Relaxed structures: Im-3m Li(111) on P63/mmc Hf3Al3C5(0001)

4 cells of Li(111) on 9 of Hf3Al3C5(0001), with [1-10] along [11-20]; the film is strained by +1.1% and +1.1% in the plane and −0.4% along its normal. The learned potential PET-MAD placed the film on the substrate, for up to three pairs of terminations. DFT then relaxed up to 6 Å on each side of the interface, with the rest of the substrate held and the rest of the film rigid, and the same atoms of each slab alone.

The interface (Al27C45Hf27Li48), relaxed in r2SCAN+rVV10:
147
Lattice="9.9368 0 0 -4.9684 8.6055 0 0 0 38.4" pbc="T T F"
Al 1.653 2.866 7.202
Al 4.966 2.866 7.202
Al 8.278 2.866 7.202
Al -0.003 5.735 7.202
Al 3.309 5.735 7.202
Al 6.622 5.735 7.202
Al -1.659 8.603 7.202
Al 1.653 8.603 7.202
Al 4.966 8.603 7.202
C 1.653 0.953 7.422
C 4.966 0.953 7.422
C 8.278 0.953 7.422
C -0.003 3.822 7.422
C 3.31 3.822 7.422
C 6.622 3.822 7.422
C -1.659 6.69 7.422
C 1.654 6.69 7.422
C 4.966 6.69 7.422
Al 1.658 0.957 9.382
Al 4.97 0.957 9.382
Al 8.282 0.957 9.382
Al 0.001 3.826 9.382
Al 3.314 3.826 9.382
Al 6.626 3.826 9.382
Al -1.655 6.694 9.382
Al 1.658 6.694 9.382
Al 4.97 6.694 9.382
C 0 0.001 10.292
C 3.313 0.001 10.292
C 6.625 0.001 10.292
C -1.656 2.869 10.292
C 1.656 2.869 10.292
C 4.969 2.869 10.292
C -3.312 5.738 10.292
C 0 5.738 10.292
C 3.313 5.738 10.292
Hf 0 1.911 11.674
Hf 3.312 1.911 11.674
Hf 6.624 1.911 11.674
Hf -1.657 4.78 11.674
Hf 1.656 4.78 11.674
Hf 4.968 4.78 11.674
Hf -3.313 7.649 11.674
Hf 0 7.649 11.674
Hf 3.312 7.649 11.674
C 1.656 0.956 12.97
C 4.968 0.956 12.97
C 8.281 0.956 12.97
C 0 3.825 12.97
C 3.312 3.825 12.97
C 6.625 3.825 12.97
C -1.656 6.693 12.97
C 1.656 6.693 12.97
C 4.968 6.693 12.97
Hf 0.001 0.003 14.307
Hf 3.308 0.003 14.306
Hf 6.624 0.004 14.297
Hf -1.656 2.868 14.298
Hf 1.654 2.866 14.306
Hf 4.966 2.868 14.296
Hf -3.313 5.74 14.297
Hf -0.004 5.736 14.297
Hf 3.313 5.738 14.297
C 0.004 1.91 15.676
C 3.307 1.91 15.675
C 6.624 1.911 15.662
C -1.655 4.784 15.663
C 1.656 4.78 15.666
C 4.966 4.783 15.663
C -3.313 7.654 15.678
C -0.002 7.651 15.667
C 3.314 7.651 15.667
Hf 4.967 0.963 16.916
Hf 8.282 0.964 16.921
Hf -0.004 3.82 16.917
Hf 3.317 3.819 16.916
Hf 6.625 3.825 16.901
Hf -1.662 6.693 16.918
Hf 1.656 6.694 16.887
Hf 4.976 6.692 16.922
Hf 1.655 0.955 16.954
C 6.623 0.017 18.412
C 4.964 2.869 18.376
C 8.276 2.872 18.386
C -0.011 5.734 18.414
C 3.322 5.733 18.413
C 6.622 5.735 18.39
C 3.313 0.001 18.455
C 9.934 0.002 18.455
C 1.654 2.873 18.45
Al 1.656 4.809 19.148
Al 3.286 7.639 19.148
Al -0.023 1.93 19.243
Al 3.331 1.927 19.236
Al 6.615 1.951 19.182
Al -1.682 4.768 19.175
Al 4.992 4.757 19.181
Al -3.312 7.625 19.249
Al 0.023 7.641 19.151
Li 6.638 0.078 20.931
Li -0.051 5.704 20.924
Li 3.379 5.71 20.924
Li 1.672 3.045 21.049
Li 4.822 8.53 21.032
Li -1.494 8.536 21.051
Li 5.038 2.908 21.215
Li 8.172 2.935 21.167
Li 6.627 5.595 21.153
Li 1.674 6.721 22.656
Li 0.018 1.901 22.94
Li -3.327 7.664 22.89
Li 3.128 1.823 23.042
Li -1.045 5.152 23.342
Li 6.604 1.271 23.369
Li 4.374 5.113 23.356
Li -0.601 8.011 24.238
Li 3.941 8.032 24.24
Li 6.67 3.888 24.285
Li 1.65 4.129 24.251
Li -0.862 2.486 25.475
Li 4.243 2.493 25.471
Li -3.282 6.711 25.471
Li 1.681 6.763 25.545
Li 1.683 1.03 26.355
Li 6.652 1.03 26.355
Li -0.801 5.333 26.355
Li 4.168 5.333 26.355
Li 1.688 3.901 27.224
Li 6.657 3.901 27.224
Li -0.796 8.204 27.224
Li 4.173 8.204 27.224
Li -0.794 2.471 28.349
Li 4.174 2.471 28.349
Li -3.278 6.774 28.349
Li 1.69 6.774 28.349
Li 1.689 1.037 29.384
Li 6.657 1.037 29.384
Li -0.795 5.339 29.384
Li 4.173 5.339 29.384
Li 1.691 3.912 30.035
Li 6.66 3.912 30.035
Li -0.793 8.215 30.035
Li 4.175 8.215 30.035
Li -0.792 2.478 31.342
Li 4.176 2.478 31.342
Li -3.276 6.781 31.342
Li 1.692 6.781 31.342

The strained slab of Im-3m Li(111) alone (Li48), relaxed in r2SCAN+rVV10:
48
Lattice="9.9368 0 0 -4.9684 8.6055 0 0 0 25.6" pbc="T T F"
Li 1.685 1.051 7.267
Li 6.653 1.051 7.267
Li -0.8 5.354 7.267
Li 4.169 5.354 7.267
Li 1.688 3.919 8.471
Li 6.657 3.919 8.471
Li -0.796 8.222 8.471
Li 4.172 8.222 8.471
Li -0.793 2.484 9.162
Li 4.176 2.484 9.162
Li -3.277 6.786 9.162
Li 1.691 6.786 9.162
Li 1.692 1.051 10.268
Li 6.66 1.051 10.268
Li -0.792 5.354 10.268
Li 4.176 5.354 10.268
Li 1.696 3.919 11.327
Li 6.665 3.919 11.327
Li -0.788 8.222 11.327
Li 4.181 8.222 11.327
Li -0.786 2.488 12.24
Li 4.182 2.488 12.24
Li -3.271 6.791 12.24
Li 1.698 6.791 12.24
Li 1.701 1.056 13.315
Li 6.67 1.056 13.315
Li -0.783 5.358 13.315
Li 4.186 5.358 13.315
Li 1.706 3.927 14.184
Li 6.675 3.927 14.184
Li -0.778 8.23 14.184
Li 4.19 8.23 14.184
Li -0.776 2.497 15.308
Li 4.192 2.497 15.308
Li -3.26 6.8 15.308
Li 1.708 6.8 15.308
Li 1.707 1.062 16.344
Li 6.675 1.062 16.344
Li -0.777 5.365 16.344
Li 4.191 5.365 16.344
Li 1.709 3.938 16.994
Li 6.678 3.938 16.994
Li -0.775 8.241 16.994
Li 4.193 8.241 16.994
Li -0.774 2.504 18.301
Li 4.194 2.504 18.301
Li -3.258 6.807 18.301
Li 1.71 6.807 18.301

The interface (Al27C45Hf27Li48), relaxed in r2SCAN+rVV10:
147
Lattice="9.9368 0 0 -4.9684 8.6055 0 0 0 38.4" pbc="T T F"
Al 0.004 1.913 7.336
Al 3.317 1.913 7.336
Al 6.629 1.913 7.336
Al -1.652 4.782 7.336
Al 1.661 4.782 7.336
Al 4.973 4.782 7.336
Al -3.308 7.65 7.336
Al 0.004 7.65 7.336
Al 3.317 7.65 7.336
C -1.651 2.868 7.872
C 1.661 2.868 7.872
C 4.973 2.868 7.872
C -3.307 5.736 7.872
C 0.005 5.736 7.872
C 3.317 5.736 7.872
C -4.963 8.605 7.872
C -1.651 8.605 7.872
C 1.661 8.605 7.872
Hf 1.655 0.956 9.546
Hf 4.968 0.956 9.546
Hf 8.28 0.956 9.546
Hf -0.001 3.824 9.546
Hf 3.311 3.824 9.546
Hf 6.624 3.824 9.546
Hf -1.657 6.693 9.546
Hf 1.655 6.693 9.546
Hf 4.968 6.693 9.546
C -0.001 1.911 10.743
C 3.311 1.911 10.743
C 6.623 1.911 10.743
C -1.657 4.779 10.743
C 1.655 4.779 10.743
C 4.967 4.779 10.743
C -3.313 7.648 10.743
C -0.001 7.648 10.743
C 3.311 7.648 10.743
Hf 0 0 12.11
Hf 3.312 0 12.11
Hf 6.625 0 12.11
Hf -1.656 2.869 12.11
Hf 1.656 2.869 12.11
Hf 4.968 2.869 12.11
Hf -3.312 5.737 12.11
Hf 0 5.737 12.11
Hf 3.312 5.737 12.11
C 1.656 0.956 13.466
C 4.968 0.956 13.466
C 8.281 0.956 13.466
C 0 3.825 13.466
C 3.312 3.825 13.466
C 6.625 3.825 13.466
C -1.656 6.693 13.466
C 1.656 6.693 13.466
C 4.968 6.693 13.466
Hf 0.009 1.907 14.699
Hf 3.303 1.907 14.699
Hf 6.625 1.888 14.676
Hf -1.636 4.792 14.676
Hf 1.657 4.788 14.668
Hf 4.949 4.792 14.675
Hf 0.007 7.646 14.668
Hf 3.306 7.645 14.668
Hf -3.312 7.66 14.699
C 0.009 0.005 16.196
C 3.302 0.006 16.192
C 1.656 2.857 16.192
C 0.012 5.745 16.192
C 3.299 5.744 16.189
C 1.655 8.59 16.186
C -1.631 2.852 16.297
C 4.941 2.853 16.298
C -3.313 5.768 16.299
Al 6.623 3.824 16.835
Al 4.962 0.871 16.944
Al 8.284 0.872 16.942
Al 0.075 3.858 16.941
Al 3.236 3.86 16.943
Al -1.59 6.743 16.943
Al 1.656 6.694 16.947
Al 4.899 6.739 16.943
Al 1.658 0.957 17.002
Al 8.272 2.872 18.548
Al 4.976 2.872 18.551
Al 6.624 5.726 18.552
C 6.624 3.823 18.904
C 1.656 0.957 19.035
C 4.988 0.993 18.99
C 8.261 0.993 18.989
C -0.043 3.821 18.987
C 3.355 3.822 18.989
Al 0.017 5.745 18.968
Al 3.294 5.746 18.978
C -1.68 6.657 18.991
C 1.655 6.691 18.97
C 4.991 6.657 18.993
Al 1.656 8.582 18.985
Al 1.656 2.913 19.069
Al -1.618 8.583 19.076
Al 4.932 8.584 19.061
Li 6.625 2.054 20.348
Li -1.774 4.708 20.352
Li 5.091 4.707 20.357
Li -0.542 2.212 20.671
Li 3.854 2.213 20.679
Li -3.31 7.028 20.674
Li 1.653 0.956 21.078
Li 1.637 6.668 21.088
Li 1.642 3.844 22.127
Li -0.812 8.078 22.119
Li 4.096 8.072 22.078
Li 6.616 3.8 22.716
Li 6.621 0.828 23.278
Li -0.755 5.272 23.29
Li 4.044 5.277 23.289
Li 1.642 0.915 23.52
Li -0.815 2.343 23.834
Li 4.091 2.346 23.825
Li -3.335 6.691 23.826
Li 1.634 6.665 24.117
Li 1.632 3.76 25.186
Li -0.883 8.114 25.203
Li 4.142 8.112 25.168
Li 6.599 3.788 25.414
Li 1.616 0.929 26.283
Li 6.584 0.929 26.283
Li -0.869 5.232 26.283
Li 4.1 5.232 26.283
Li -0.869 2.37 27.152
Li 4.1 2.37 27.152
Li -3.353 6.672 27.152
Li 1.616 6.672 27.152
Li 1.613 3.807 28.276
Li 6.581 3.807 28.276
Li -0.871 8.11 28.276
Li 4.097 8.11 28.276
Li 1.613 0.938 29.312
Li 6.581 0.938 29.312
Li -0.872 5.24 29.312
Li 4.097 5.24 29.312
Li -0.876 2.377 29.962
Li 4.092 2.377 29.962
Li -3.361 6.68 29.962
Li 1.608 6.68 29.962
Li 1.608 3.812 31.269
Li 6.576 3.812 31.269
Li -0.876 8.115 31.269
Li 4.092 8.115 31.269
